Relaxed structures: amorphous Si oxynitride with 62% N

A learned potential made each cell by melting and quenching, and DFT then relaxed it at 0 K.

A cell of the glass, with its volume free (N38O23Si40), relaxed in r2SCAN+rVV10:
101
Lattice="10.3991 0 0 0 10.3991 0 0 0 10.3991" pbc="T T T"
Si 0.359 8.21 0.042
Si 6.224 0.358 0.23
Si 5.374 8.448 0.155
O 9.095 8.398 0.198
N 3.237 2.895 0.39
N 5.335 1.76 0.488
O 8.896 2.72 0.607
O 4.658 5.44 0.638
N 3.786 7.93 0.614
O 0.7 4.08 0.761
N 2.733 0.32 0.851
Si 8.892 1.162 0.922
O 10.351 0.517 0.957
O 9.038 5.315 1.042
Si 0.557 5.706 1.159
Si 6.061 4.876 1.259
Si 3.793 1.595 1.365
O 1.262 8.535 1.375
N 6.056 9.478 1.406
Si 3.657 6.39 1.464
Si 2.781 9.125 1.461
N 2.151 5.753 1.975
N 6.816 6.145 2.136
O 10.2 6.681 2.299
O 8.317 0.819 2.412
Si 8.508 6.449 2.385
N 5.567 4.15 2.827
Si 6.838 9.167 2.837
N 4.368 6.731 2.993
N 4.109 1.553 3.075
N 8.155 8.171 3.092
N 3.232 9.24 3.111
O 8.818 3.202 3.532
Si 5.733 5.804 3.505
Si 8.161 1.753 3.75
Si 2.002 5.307 3.671
O 6.593 1.938 3.81
Si 5.228 2.746 3.755
Si 3.324 7.698 3.894
Si 4.185 0.035 3.965
N 8.533 5.891 4.09
N 5.958 9.856 4.113
N 0.696 4.333 4.18
O 3.297 4.451 4.261
Si 9.365 4.481 4.432
N 2.007 6.805 4.532
Si 8.636 7.543 4.646
N 8.445 0.762 5.11
N 5.607 5.793 5.226
O 4.142 8.128 5.188
Si 7.07 10.105 5.446
N 0.723 1.527 5.487
N 5.011 2.966 5.534
Si 4.351 4.574 5.523
N 3.51 0.253 5.604
Si 0.732 3.273 5.567
N 9.987 7.599 5.665
N 7.706 8.522 5.795
N 9.52 3.868 6.028
Si 1.178 7.14 6.002
Si 9.71 0.888 6.283
Si 2.296 1.424 6.284
Si 3.594 9.026 6.413
N 2.172 3.233 6.537
N 6.263 0.442 6.796
Si 5.182 6.595 6.786
N 2.019 8.467 6.83
N 3.789 5.474 6.876
Si 9.032 8.394 6.917
Si 5.755 2.14 6.952
N 9.988 9.821 7.089
N 1.033 5.848 7.203
N 4.952 8.298 7.346
Si 2.35 4.745 7.45
Si 8.737 3.38 7.469
O 9.272 1.845 7.564
N 6.986 3.288 7.607
O 2.063 0.573 7.659
Si 1.139 9.621 7.758
O 6.274 5.98 7.874
Si 6.004 9.533 7.937
O 4.614 1.863 8.157
N 9.09 7.213 8.212
O 7.584 9.084 8.289
Si 10.258 5.95 8.519
Si 6.31 4.539 8.639
N 9.317 4.439 8.779
O 4.797 4.098 8.958
O 2.117 4.351 8.991
Si 8.069 7.955 9.4
N 1.002 9.454 9.433
N 5.388 9.814 9.474
O 1.095 1.949 9.637
Si 4.507 2.654 9.623
N 0.578 6.551 10.02
O 6.638 7.479 10.064
Si 1.735 3.343 10.179
N 6.949 4.415 10.244
O 7.795 0.56 10.289
Si 1.246 0.502 10.361
Si 8.629 4.16 10.36

A cell of the glass, with its volume free (N38O23Si40), relaxed in r2SCAN+rVV10:
101
Lattice="10.5112 0 0 0 10.5112 0 0 0 10.5112" pbc="T T T"
N 10.34 3.632 0.067
N 4.312 9.025 0.161
Si 4.623 7.334 0.261
N 0.29 8.646 0.321
Si 9.536 2.108 0.351
O 5.786 4.807 0.455
O 8.244 5.608 0.537
N 2.767 3.379 0.621
O 1.466 5.788 0.64
N 2.338 0.046 1.014
N 7.911 1.664 0.951
Si 1.249 4.213 1.169
N 8.098 9.439 1.231
Si 1.401 9.239 1.442
O 4.58 1.251 1.472
Si 9.512 8.557 1.455
Si 4.005 10.203 1.477
O 0.02 1.516 1.573
N 4.4 6.646 1.818
Si 3.806 2.649 1.853
Si 5.38 5.23 1.962
Si 7.765 0.411 2.091
Si 8.377 5.855 2.134
O 2.109 8.05 2.217
O 4.732 3.848 2.487
N 9.297 7.287 2.531
O 0.096 9.595 2.488
O 9.36 4.732 2.722
O 6.387 0.123 2.806
N 6.777 5.772 2.791
Si 3.543 7.645 2.876
N 4.255 9.255 2.942
Si 10.378 0.682 2.973
N 1.29 4.134 2.984
O 2.998 2.223 3.202
O 8.815 0.687 3.328
Si 10.456 4.69 3.927
Si 5.674 9.632 3.884
Si 2.398 3.416 4.139
O 0.908 0.812 4.164
N 3.206 6.737 4.23
Si 6.724 6.58 4.3
Si 9.607 7.268 4.302
N 6.547 8.293 4.478
N 0.451 6.234 4.667
O 9.663 3.651 4.908
N 8.253 6.542 4.934
N 5.508 0.14 5.214
N 3.672 4.06 5.209
N 9.533 8.697 5.247
O 5.622 5.914 5.309
Si 1.886 6.977 5.336
Si 4.031 5.731 5.41
N 1.576 2.938 5.618
Si 1.358 1.241 5.712
Si 7.837 8.278 5.804
N 1.669 8.52 6.145
N 3.022 1.105 6.245
Si 6.849 0.639 6.313
Si 8.843 3.319 6.263
Si 0.1 9.266 6.449
Si 4.378 0.104 6.52
N 8.195 1.733 6.486
Si 3.152 2.914 6.45
O 7.681 4.413 6.455
N 3.052 6.441 6.641
O 7.578 9.735 6.601
N 0.192 0.493 6.734
N 7.728 7.304 7.294
N 5.551 1.057 7.375
Si 2.848 7.976 7.42
Si 7.861 5.602 7.511
N 9.909 3.177 7.649
N 4.146 9.186 7.644
Si 9.547 1.468 7.664
N 10.107 8.696 7.995
N 3.776 3.186 8.112
N 9.448 5.741 8.34
Si 9.05 7.45 8.353
Si 4.952 2.007 8.606
O 6.845 5.17 8.704
N 1.605 4.682 8.844
Si 10.379 4.34 8.857
N 1.912 7.56 8.855
O 1.604 10.079 8.97
Si 0.765 8.737 9.214
Si 4.829 9.83 9.196
N 9.046 1.236 9.328
O 1.63 1.976 9.295
N 4.009 0.819 9.433
O 6.303 2.352 9.45
Si 2.54 3.346 9.352
N 6.557 10.108 9.606
Si 2.178 6.095 9.666
O 3.807 6.278 9.807
Si 2.375 0.645 9.856
Si 7.365 1.164 9.872
O 8.594 7.929 9.853
Si 6.859 5.729 10.197
N 6.265 7.345 10.342
Si 7.273 8.746 10.372

A cell of the glass, with its volume free (N38O23Si40), relaxed in r2SCAN+rVV10:
101
Lattice="10.5755 0 0 0 10.5755 0 0 0 10.5755" pbc="T T T"
O 2.747 2.929 0.02
N 6.521 6.028 0.141
N 0.497 7.601 0.485
N 4.576 8.101 0.593
O 4.938 1.755 0.858
Si 7.939 6.61 0.9
N 10.098 10.029 0.885
O 2.291 9.505 1.313
Si 8.99 0.665 1.362
O 7.885 8.155 1.38
N 10.41 4.89 1.454
Si 0.579 8.973 1.475
N 2.527 5.902 1.583
Si 0.939 6.255 1.593
O 9.671 2.065 1.894
O 6.203 3.59 2.121
Si 5.049 2.425 2.36
N 7.917 5.693 2.362
Si 4.709 7.675 2.383
N 7.927 0.086 2.519
Si 3.39 5.093 2.729
Si 7.498 9.005 2.747
N 3.667 3.318 2.777
Si 9.543 5.43 2.836
N 4.975 5.983 2.789
Si 6.421 5.013 2.91
N 5.791 8.887 2.967
N 10.457 6.845 3.052
O 3.309 8.096 3.11
Si 2.406 9.428 3.129
N 0.73 9.199 3.169
Si 9.991 2.634 3.374
N 5.57 1.248 3.455
O 1.029 2.4 3.585
Si 7.258 1.014 3.835
Si 2.457 3.176 3.989
N 9.9 4.255 3.996
N 3.045 0.044 4.078
O 2.424 4.819 4.13
Si 10.22 8.218 4.107
Si 5.162 10.157 4.141
N 8.506 2.196 4.189
N 8.511 8.552 4.182
O 6.764 4.552 4.432
N 6.696 10.404 4.985
Si 7.871 3.569 5.1
O 4.593 9 5.226
O 2.806 2.367 5.36
Si 2.324 0.808 5.477
Si 10.27 4.723 5.622
O 0.439 6.154 5.567
Si 7.747 9.25 5.612
N 0.127 8.626 5.837
N 0.627 0.846 6.112
N 7.073 2.516 6.15
O 8.724 4.58 6.115
Si 0.976 7.332 6.536
O 7.051 8.04 6.549
Si 3.707 9.095 6.535
N 8.644 10.335 6.645
N 2.676 7.697 6.735
N 3.077 0.059 6.844
N 0.627 3.903 6.785
Si 10.351 10.02 6.833
Si 8.007 1.348 7.094
O 4.863 3.856 7.147
Si 0.449 2.206 7.219
Si 6.342 3.211 7.504
O 4.817 9.017 7.737
Si 6.039 7.977 7.787
N 9.455 1.947 7.949
N 0.532 6.671 8.114
O 6.958 4.619 8.217
Si 1.069 4.944 8.157
Si 3.111 6.955 8.247
N 1.796 2.014 8.268
N 2.771 5.257 8.302
Si 3.052 0.83 8.369
Si 4.406 4.787 8.402
N 6.945 1.881 8.45
N 4.884 6.606 8.473
N 0.081 9.53 8.649
O 4.315 1.747 8.802
Si 0.737 7.925 9.348
O 6.674 8.2 9.255
Si 8.341 2.206 9.364
N 2.474 7.953 9.446
N 0.429 4.111 9.531
O 3.131 10.397 9.684
Si 1.38 2.662 9.8
N 5.084 4.029 9.823
Si 10.176 0.129 9.889
Si 6.76 4.546 9.866
Si 5.583 7.257 10.086
Si 4.294 2.566 10.207
N 8.635 0.845 10.267
O 0.6 1.375 10.34
N 8.237 3.679 10.275
O 9.014 6.164 10.305
Si 9.677 4.643 10.525
Si 3.232 9.014 10.529

A cell of the glass, with its volume free (N38O23Si40), relaxed in r2SCAN+rVV10:
101
Lattice="10.4321 0 0 0 10.4321 0 0 0 10.4321" pbc="T T T"
O 4.194 0.315 0.031
O 6.343 5.206 0.048
Si 1.584 4.927 0.125
Si 6.798 6.707 0.132
O 5.221 2.951 0.243
N 0.326 3.762 0.176
Si 2.68 0.715 0.349
Si 6.705 3.652 0.266
N 10.294 1.11 0.581
Si 3.808 3.454 0.876
N 2.534 2.285 1.004
Si 2.544 8.418 1.035
N 8.752 9.176 1.001
Si 0.794 2.46 1.169
O 1.06 7.796 1.338
Si 6.222 0.496 1.471
Si 5.26 8.056 1.517
N 2.319 9.998 1.574
Si 9.308 0.222 1.77
O 7.246 3.56 1.802
O 6.765 7.214 1.817
N 1.609 5.365 1.916
O 3.741 7.704 1.948
O 5.659 9.509 1.987
N 7.792 0.987 2.068
Si 8.303 8.024 2.236
O 3.918 4.21 2.337
N 9.222 6.506 2.253
Si 0.507 6.614 2.273
N 5.405 1.605 2.672
O 0.36 2.674 2.687
Si 7.011 2.298 2.835
O 0.025 10.412 2.95
Si 1.655 10.255 3.165
Si 2.76 4.915 3.297
N 8.186 8.915 3.576
N 2.425 1.277 3.725
Si 9.17 5.889 3.89
Si 4.2 1.499 4.003
O 9.338 4.334 4.033
O 0.388 6.779 4.007
Si 1.172 2.419 4.087
O 7.493 2.607 4.32
O 3.277 6.081 4.28
N 1.972 9.058 4.383
N 2.09 3.826 4.46
Si 8.866 3.095 5.027
N 8.181 6.512 5.018
N 4.445 0.182 5.1
Si 8.291 8.281 5.072
N 10.297 2.172 5.202
Si 0.931 7.949 5.217
N 4.78 2.605 5.305
Si 3.288 9.443 5.517
N 5.38 5.666 5.723
O 4.112 8.081 5.72
N 9.886 8.749 5.82
Si 3.687 6.517 5.956
N 6.903 8.19 6.143
Si 2.118 3.756 6.207
Si 4.984 4.077 6.206
Si 6.846 6.438 6.154
Si 5.152 1.196 6.337
N 1.8 6.94 6.332
N 8.637 3.29 6.677
O 6.591 0.493 6.754
N 1.845 2.208 6.843
N 0.67 4.421 6.822
Si 0.004 2.718 6.909
N 3.432 4.559 6.947
O 2.529 9.977 6.883
Si 6.65 9.358 7.336
O 5.955 3.467 7.376
Si 0.776 6.021 7.378
Si 9.683 8.751 7.535
N 7.388 5.649 7.627
Si 2.653 0.993 7.699
Si 7.478 3.884 7.748
N 9.924 7.054 7.777
N 4.366 1.315 7.904
N 4.101 6.694 8.015
N 8.094 9.193 8.216
N 5.251 9.295 8.338
N 10.077 2.035 8.478
Si 8.707 6.199 8.53
Si 3.317 5.332 8.566
O 9.565 4.868 8.85
O 1.623 5.783 8.946
Si 4.383 7.988 9.036
N 10.31 9.44 9.048
Si 5.156 0.386 9.162
N 1.946 0.731 9.243
Si 0.244 0.668 9.358
N 7.77 3.266 9.431
Si 9.52 3.346 9.455
Si 8.785 8.832 9.771
N 8.281 7.12 9.909
O 2.988 8.328 9.909
N 3.221 4.573 10.127
O 6.461 0.583 10.219
N 5.433 7.636 10.337

A cell of the glass, with its volume free (N38O23Si40), relaxed in r2SCAN+rVV10:
101
Lattice="10.4691 0 0 0 10.4691 0 0 0 10.4691" pbc="T T T"
N 6.097 7.743 0.026
N 3.895 1.759 0.186
N 0.951 2.291 0.162
Si 1.566 5.252 0.186
Si 4.706 8.845 0.165
O 9.071 1.378 0.273
Si 9.116 4.803 0.271
Si 7.902 0.274 0.387
Si 0.146 0.897 0.367
Si 2.542 2.752 0.393
Si 6.601 3.097 0.445
N 6.548 1.333 0.463
N 0.358 8.2 0.655
N 8.551 6.386 0.915
N 2.565 4.217 1.227
Si 5.047 0.989 1.252
Si 6.911 6.967 1.373
N 4.477 9.816 1.473
O 9.084 3.933 1.632
N 0.728 5.751 1.615
Si 10.021 6.971 1.594
N 0.306 0.231 1.947
O 5.675 5.944 1.878
O 7.838 10.047 1.874
O 6.231 3.477 1.973
Si 0.723 9.042 2.142
Si 1.572 4.57 2.575
O 2.522 1.091 2.866
N 4.916 1.127 2.949
Si 5.613 4.677 2.902
Si 3.568 10.237 2.909
N 0.678 3.062 2.952
N 7.178 7.762 2.97
N 10.145 7.931 2.965
N 2.198 8.936 3.002
Si 0.944 1.37 3.105
Si 9.577 3.686 3.118
Si 7.599 9.41 3.327
N 4.228 3.855 3.625
O 8.326 2.888 3.756
O 2.205 5.427 3.827
O 9.886 5.027 4.023
Si 4.791 2.29 4.12
N 6.784 5.134 4.15
O 6.418 9.953 4.338
O 3.871 9.43 4.445
Si 7.08 6.815 4.454
N 8.913 9.632 4.459
Si 9.753 8.129 4.576
Si 2.322 8.333 4.611
N 0.617 0.977 4.775
Si 7.438 3.673 4.894
Si 3.057 4.46 4.857
O 3.651 1.482 5.207
N 6.004 2.792 5.303
N 8.662 6.943 5.25
Si 5.338 9.219 5.259
N 5.766 7.541 5.406
Si 9.59 0.346 5.459
O 3.195 7.317 5.518
N 0.783 8.222 5.479
N 1.988 3.443 5.587
Si 9.53 5.458 5.585
Si 1.852 1.845 5.669
O 8.637 1.596 5.846
N 4.181 5.026 6.078
N 8.631 4.118 6.15
Si 4.525 6.695 6.303
Si 5.172 3.673 6.576
O 0.245 5.897 6.62
O 4.902 10.085 6.598
Si 3.9 0.903 6.795
Si 8.95 2.652 7.047
N 2.161 0.776 7.063
Si 0.615 7.439 7.085
N 9.776 10.222 7.076
O 6.286 4.585 7.384
N 4.56 2.299 7.529
O 7.191 8.52 7.672
O 2.028 7.679 7.824
Si 0.602 0.597 7.933
N 10.461 2.309 7.893
O 7.66 2.483 8.019
N 4.672 7.217 7.979
Si 8.676 9.144 8.027
N 9.931 7.955 8.287
Si 6.871 3.771 8.657
Si 5.97 8.195 8.735
Si 3.161 7.24 8.885
Si 0.826 3.212 9.13
N 2.557 3.34 9.147
Si 4.14 2.706 9.151
O 5.239 9.606 9.239
N 0.647 10.352 9.502
O 2.563 5.956 9.622
N 5.507 3.549 9.653
Si 10.223 8.879 9.74
N 8.525 9.536 9.718
N 0.134 4.693 9.755
N 7.785 4.083 10.036
O 3.29 8.238 10.149

A cell of the glass, with its volume free (N36O24Si39), relaxed in r2SCAN+rVV10:
99
Lattice="10.3939 0 0 0 10.3939 0 0 0 10.3939" pbc="T T T"
Si 7.952 0.617 0.009
N 8.769 4.055 0.033
Si 1.093 6.515 0.038
N 3.558 3.719 0.149
Si 7.147 7.82 0.208
O 2.483 1.535 0.43
N 8.138 9.326 0.485
Si 10.387 3.909 0.555
O 2.667 6.955 0.559
Si 1.865 0.048 0.677
Si 9.735 8.95 0.973
O 5.159 5.634 1.142
Si 4.678 9.052 1.147
O 3.16 9.604 1.099
N 0.777 5.336 1.193
N 7.389 1.682 1.28
Si 8.243 3.186 1.442
N 0.493 10.076 1.698
O 5.579 10.248 1.728
Si 3.4 3.161 1.805
N 7.311 7.083 1.85
N 9.892 2.955 1.966
O 4.752 2.331 2.087
Si 6.486 5.627 2.19
Si 6.003 1.293 2.277
O 7.244 4.203 2.265
O 4.641 7.884 2.251
O 3.255 4.762 2.431
O 2.06 2.655 2.624
Si 1.718 5.477 2.656
Si 4.094 6.424 2.68
O 9.457 8.51 2.699
Si 0.59 3.086 3.297
Si 8.082 7.617 3.274
Si 10.315 9.901 3.343
N 2.551 6.759 3.426
N 5.454 5.792 3.579
N 0.725 4.715 3.727
O 8.875 6.346 3.85
N 6.259 1.079 3.98
N 9.004 0.26 4.234
N 7.161 8.546 4.364
O 4.581 3.267 4.462
N 0.993 10.257 4.635
Si 7.352 10.265 4.633
Si 10.102 5.665 4.697
N 0.314 2.465 4.842
Si 5.495 4.598 4.76
Si 5.147 1.855 5.084
O 6.972 3.928 5.069
Si 2.334 7.132 5.137
O 3.021 8.641 5.117
Si 10.163 0.953 5.341
Si 2.524 10.135 5.442
N 0.732 6.709 5.55
N 3.779 0.967 5.572
N 9.332 4.646 5.81
Si 6.805 8.236 6.115
Si 10.338 3.332 6.299
O 7.785 6.948 6.331
N 7.013 10 6.32
N 5.303 4.966 6.418
N 2.945 6.346 6.545
N 5.954 2.172 6.658
Si 6.574 3.804 6.704
N 9.779 1.562 6.946
Si 8.598 5.679 6.979
N 2.206 0.019 7.111
O 1.106 4.182 7.064
N 5.448 7.825 7.139
Si 1.194 5.918 7.229
Si 4.55 6.249 7.181
Si 3.583 0.997 7.333
Si 6.364 0.721 7.501
O 0.913 8.248 7.732
N 7.691 4.46 7.788
N 9.833 6.319 7.896
N 4.875 0.118 8.101
O 9.191 9.349 8.148
O 3.091 2.279 8.241
Si 9.138 0.626 8.29
Si 1.975 9.282 8.292
Si 9.908 7.895 8.522
Si 4.934 8.824 8.512
N 3.32 8.387 8.748
N 7.465 0.881 8.755
N 4.453 5.885 8.901
N 1.701 6.042 8.926
Si 3.131 6.825 9.349
Si 7.634 4.937 9.448
N 7.568 6.603 9.569
O 1.379 10.046 9.588
Si 2.484 2.731 9.672
O 0.953 3.271 9.787
O 9.526 0.976 9.888
O 6.253 4.07 9.884
Si 4.831 4.772 10.111
N 5.576 8.527 10.14
N 10.329 7.786 10.284
